Relaxed structures from a DFT study of these cases:
- tetrakis(dimethylamido)hafnium adsorbed on a full inhibitor layer of pyrrole (bound by pyrrole + OH* → C4H4N* + H2O; 3.3 per nm²) on amorphous HfO2 with 6.7 OH per nm²
- the reaction Hf(NMe2)4 → HfC8H24N4(H)* (in which the surface's O-H bond parts, with what it took from the surface in brackets; Hf(NMe2)4 = tetrakis(dimethylamido)hafnium) at a full inhibitor layer of pyrrole (bound by pyrrole + OH* → C4H4N* + H2O; 3.3 per nm²) on amorphous HfO2 with 6.7 OH per nm²
- the reaction O-H* + Hf(NMe2)4 → O-Hf(NMe2)3* + HNMe2 (Hf(NMe2)4 = tetrakis(dimethylamido)hafnium) at a full inhibitor layer of pyrrole (bound by pyrrole + OH* → C4H4N* + H2O; 3.3 per nm²) on amorphous HfO2 with 6.7 OH per nm²
- the reaction [C4H4N]* + Hf(NMe2)4 → NMe2* + [C4H4N]Hf(NMe2)3 (Hf(NMe2)4 = tetrakis(dimethylamido)hafnium) at a full inhibitor layer of pyrrole (bound by pyrrole + OH* → C4H4N* + H2O; 3.3 per nm²) on amorphous HfO2 with 6.7 OH per nm²
- tetrakis(dimethylamido)hafnium adsorbed on a full inhibitor layer of pyrrole (bound by pyrrole + OH* → C4H4N* + H2O; 3.3 per nm²), less one molecule per cell, on amorphous HfO2 with 6.7 OH per nm²
- the reaction Hf(NMe2)4 → HfC8H24N4(H)* (in which the surface's O-H bond parts, with what it took from the surface in brackets; Hf(NMe2)4 = tetrakis(dimethylamido)hafnium) at a full inhibitor layer of pyrrole (bound by pyrrole + OH* → C4H4N* + H2O; 3.3 per nm²), less one molecule per cell, on amorphous HfO2 with 6.7 OH per nm²
- the reaction O-H* + Hf(NMe2)4 → O-Hf(NMe2)3* + HNMe2 (Hf(NMe2)4 = tetrakis(dimethylamido)hafnium) at a full inhibitor layer of pyrrole (bound by pyrrole + OH* → C4H4N* + H2O; 3.3 per nm²), less one molecule per cell, on amorphous HfO2 with 6.7 OH per nm²
- the reaction [C4H4N]* + Hf(NMe2)4 → NMe2* + [C4H4N]Hf(NMe2)3 (Hf(NMe2)4 = tetrakis(dimethylamido)hafnium) at a full inhibitor layer of pyrrole (bound by pyrrole + OH* → C4H4N* + H2O; 3.3 per nm²), less one molecule per cell, on amorphous HfO2 with 6.7 OH per nm²

They can include metastable forms and reference structures, such as a clean host or a free molecule. Learned potentials proposed many of the starting structures, and made any amorphous part.

A slab (C20H47Hf29N7O60), relaxed in r2SCAN+rVV10 with the first 49 atoms held:
163
Lattice="11.0452 0 0 -0.3012 10.8186 0 0 0 32.5" pbc="T T F"
H 3.936 6.808 6
O 4.147 7.473 6.655
H 0.503 1.544 7.021
H 2.618 3.776 7.005
O 1.034 0.885 7.479
O 1.971 3.436 7.627
H 6.892 8.544 7.691
O 1.544 9.102 7.869
O 9.528 8.735 8.066
Hf 3.057 7.979 8.209
H 4.377 10.627 8.22
O 2.018 6.307 8.3
O 4.565 9.685 8.312
O 6.901 8.257 8.61
Hf -0.088 9.996 8.559
O 10.165 4.413 8.75
Hf 2.333 1.742 8.914
O 4.261 1.958 8.916
Hf 1.026 4.792 8.981
H 6.879 6.044 8.958
O 9.872 0.572 9.287
O 6.962 5.309 9.578
O 7.571 2.533 9.751
Hf 8.725 8.243 9.782
O 1.72 0.124 9.932
Hf 5.617 9.168 10.042
O 1.548 3.061 10.13
Hf 8.717 4.309 10.109
O 3.958 7.954 10.117
Hf 5.618 2.347 10.356
O 9.403 6.454 10.389
O 10.53 9.066 10.431
O 5.564 0.263 10.567
Hf 8.797 1.012 10.78
O 7.66 9.826 10.836
O 0.983 5.385 10.872
O 5.046 4.194 10.951
O 6.887 7.56 10.973
O 9.74 2.813 11.216
Hf 6.206 5.764 11.69
O 1.466 8.172 11.661
Hf 0.733 10.249 11.7
Hf -0.152 6.857 11.828
Hf 0.517 3.438 11.92
O 7.726 4.499 11.956
O 4.279 2.079 12.061
O 6.846 1.814 12.203
Hf 3.387 7.977 12.179
O 5.192 9.052 12.168
O 9.993 0.186 12.239
O 1.026 1.508 12.353
O 4.18 6.15 12.36
O 10.278 5.035 12.607
O 2.815 10.178 12.591
Hf 5.121 0.301 12.681
Hf 7.368 8.717 12.749
Hf 4.013 3.974 12.768
O 9.391 8.119 12.791
O 2.036 4.165 13.195
O 6.828 6.859 13.4
Hf 7.393 3.19 13.586
O 5.764 4.369 13.602
O 6.625 10.439 13.566
O 0.439 9.883 13.705
O 0.38 6.854 13.92
Hf 10.793 1.073 13.978
O 8.852 1.786 14.242
O -0.025 3.149 14.249
O 3.018 8.064 14.268
O 3.771 2.839 14.52
Hf 10.25 5.137 14.593
O 4.389 0.204 14.659
Hf 10.124 8.59 14.741
O 8.265 4.726 14.802
Hf 2.212 10.085 14.757
O 7.897 8.719 14.914
O 1.559 1.169 15.054
O 6.503 1.918 15.097
Hf 1.901 3.343 15.147
H 4.801 7.594 15.108
Hf 7.944 0.245 15.158
Hf 7.443 6.648 15.293
O 9.618 10.531 15.314
Hf 1.877 6.827 15.439
O 3.275 5.225 15.578
O 9.467 6.824 15.609
O 5.411 7.21 15.761
O 0.891 8.587 15.844
Hf 4.675 1.829 15.909
O 0.788 5.029 15.855
H 6.269 3.761 16.691
O 5.316 3.665 16.799
O 2.876 2.629 16.902
N 2.818 10.307 16.943
Hf 4.581 5.661 16.99
H 4.967 10.247 16.956
O 6.737 5.799 17.069
O 3.047 7.199 17.159
N 7.531 0.397 17.254
H 7.802 2.526 17.395
C 4.08 10.645 17.432
H 2.445 2.005 17.507
H 3.104 8.115 17.461
H 7.313 5.468 17.794
H 0.877 10.472 17.779
C 7.864 1.575 17.904
H 7.31 9.168 17.854
C 1.938 10.616 17.933
C 7.484 10.194 18.141
H 2.134 4.263 18.524
C 4.272 0.32 18.733
H 9.543 7.538 18.786
H 4.019 3.084 18.93
H 1.988 5.994 18.861
C 2.9 0.324 19.04
H 9.658 4.821 19.026
N 3.966 5.211 19.071
C 8.304 1.297 19.179
C 2.487 5.082 19.162
C 8.776 6.883 19.174
C 8.829 5.468 19.28
C 7.951 10.707 19.333
H 5.1 0.608 19.366
H 5.55 3.809 19.405
H 2.286 7.944 19.415
C 4.473 3.884 19.517
C 7.545 7.258 19.67
C 7.622 5.07 19.838
H 7.121 8.24 19.79
H 8.632 2.017 19.914
H 2.439 0.659 19.957
H 7.319 4.076 20.13
N 6.818 6.165 20.075
H 2.186 4.859 20.191
H 8.228 10.143 20.21
H 0.986 7.426 20.5
C 1.98 7.9 20.46
H 4.218 3.701 20.567
H 1.851 8.937 20.803
Hf 4.852 6.43 21.129
N 2.952 7.205 21.263
H 4.11 9.49 21.424
H 5.732 10.205 21.459
N 5.645 8.146 21.92
C 5.067 9.473 21.946
H 7.624 8.866 22.177
N 5.049 4.987 22.546
H 2.985 4.575 22.622
H 7.392 7.17 22.588
C 6.914 8.149 22.619
H 7.147 5.044 22.689
C 2.599 7.336 22.671
H 4.029 3.178 22.931
H 1.648 6.832 22.897
H 6.431 3.464 23.015
H 2.494 8.392 22.962
H 4.908 9.827 22.977
C 3.921 4.262 23.093
C 6.291 4.548 23.148
H 3.367 6.902 23.32
H 6.784 8.431 23.675
H 3.817 4.419 24.177
H 6.317 4.751 24.229

A slab (C10H25Hf28N3O60), relaxed in r2SCAN+rVV10 with the first 49 atoms held:
126
Lattice="11.0452 0 0 -0.3012 10.8186 0 0 0 32.5" pbc="T T F"
H 3.936 6.808 6
O 4.147 7.473 6.655
H 0.503 1.544 7.021
H 2.618 3.776 7.005
O 1.034 0.885 7.479
O 1.971 3.436 7.627
H 6.892 8.544 7.691
O 1.544 9.102 7.869
O 9.528 8.735 8.066
Hf 3.057 7.979 8.209
H 4.377 10.627 8.22
O 2.018 6.307 8.3
O 4.565 9.685 8.312
O 6.901 8.257 8.61
Hf -0.088 9.996 8.559
O 10.165 4.413 8.75
Hf 2.333 1.742 8.914
O 4.261 1.958 8.916
Hf 1.026 4.792 8.981
H 6.879 6.044 8.958
O 9.872 0.572 9.287
O 6.962 5.309 9.578
O 7.571 2.533 9.751
Hf 8.725 8.243 9.782
O 1.72 0.124 9.932
Hf 5.617 9.168 10.042
O 1.548 3.061 10.13
Hf 8.717 4.309 10.109
O 3.958 7.954 10.117
Hf 5.618 2.347 10.356
O 9.403 6.454 10.389
O 10.53 9.066 10.431
O 5.564 0.263 10.567
Hf 8.797 1.012 10.78
O 7.66 9.826 10.836
O 0.983 5.385 10.872
O 5.046 4.194 10.951
O 6.887 7.56 10.973
O 9.74 2.813 11.216
Hf 6.206 5.764 11.69
O 1.466 8.172 11.661
Hf 0.733 10.249 11.7
Hf -0.152 6.857 11.828
Hf 0.517 3.438 11.92
O 7.726 4.499 11.956
O 4.279 2.079 12.061
O 6.846 1.814 12.203
Hf 3.387 7.977 12.179
O 5.192 9.052 12.168
O 9.984 0.187 12.247
O 1.018 1.505 12.35
O 4.185 6.15 12.365
O 10.271 5.033 12.599
O 2.821 10.186 12.591
Hf 5.102 0.297 12.685
Hf 7.373 8.723 12.735
Hf 4.016 3.975 12.775
O 9.395 8.121 12.782
O 2.039 4.161 13.187
O 6.832 6.86 13.385
Hf 7.398 3.177 13.587
O 5.77 4.357 13.617
O 6.628 10.442 13.555
O 0.445 9.894 13.706
O 0.375 6.85 13.911
Hf 10.793 1.081 13.983
O -0.025 3.159 14.241
O 8.851 1.791 14.265
O 3.021 8.071 14.261
O 3.773 2.827 14.522
Hf 10.247 5.138 14.583
O 4.397 0.201 14.687
Hf 10.137 8.596 14.732
O 8.257 4.733 14.813
Hf 2.211 10.086 14.773
O 7.902 8.718 14.891
O 1.56 1.186 15.057
H 4.81 7.592 15.091
Hf 7.929 0.217 15.156
O 6.525 1.897 15.16
Hf 1.907 3.367 15.151
Hf 7.459 6.665 15.266
O 9.615 10.528 15.315
Hf 1.882 6.81 15.424
O 3.254 5.212 15.527
O 9.472 6.832 15.61
O 5.427 7.214 15.742
O 0.891 8.591 15.827
Hf 4.661 1.84 15.931
O 0.765 5.031 15.857
H 6.317 3.736 16.588
O 5.375 3.681 16.791
O 2.896 2.713 16.926
Hf 4.613 5.678 16.955
N 2.727 10.364 16.963
O 6.812 5.941 17.133
O 2.998 7.167 17.138
H 4.873 10.365 17.126
N 7.447 0.033 17.243
C 3.943 10.759 17.523
H 2.479 2.143 17.59
H 2.957 8.009 17.604
H 7.12 8.74 17.594
H 7.542 2.123 17.714
H 0.735 10.459 17.667
H 7.31 5.447 17.787
C 1.777 10.636 17.89
C 7.19 9.724 18.033
C 7.528 1.115 18.102
C 4.03 0.421 18.819
C 2.646 0.365 19.042
N 4.445 5.478 18.972
H 4.899 7.534 19.125
H 4.081 3.431 19.174
C 7.622 0.676 19.405
C 7.289 10.079 19.36
H 4.804 0.743 19.499
C 4.535 6.7 19.74
C 4.088 4.337 19.78
H 2.114 0.673 19.929
H 3.091 4.447 20.236
H 3.563 7.006 20.159
H 7.33 9.401 20.199
H 7.704 1.299 20.282
H 4.804 4.192 20.604
H 5.24 6.599 20.578

A molecule (C10H22HfN4), relaxed in r2SCAN+rVV10:
37
C10H22HfN4
C 2.848 -1.508 -2.435
C 1.705 -1.876 -3.19
C 0.61 -1.385 -2.519
N 1.015 -0.725 -1.376
C 2.394 -0.81 -1.34
H 3.879 -1.725 -2.669
H 1.689 -2.43 -4.116
H -0.437 -1.449 -2.778
H 2.951 -0.351 -0.536
Hf -0.175 0.123 0.158
C 1.352 2.586 0.054
N 0.939 1.566 1.001
C 1.475 1.778 2.325
H 2.445 2.626 -0.053
H 0.944 2.379 -0.945
H 1.003 3.585 0.35
H 1.144 0.986 2.998
H 1.145 2.738 2.744
H 2.575 1.787 2.319
C -2.731 -0.153 -1.185
N -1.876 0.872 -0.614
C -2.411 2.203 -0.78
H -2.301 -1.152 -1.03
H -2.865 -0.022 -2.268
H -3.727 -0.159 -0.72
H -3.39 2.306 -0.291
H -1.738 2.94 -0.34
H -2.547 2.454 -1.841
C 0.541 -1.994 2.052
N -0.611 -1.262 1.555
C -1.854 -1.741 2.113
H 1.467 -1.621 1.596
H 0.648 -1.892 3.141
H 0.478 -3.065 1.817
H -2.696 -1.171 1.714
H -2.02 -2.803 1.884
H -1.869 -1.638 3.207
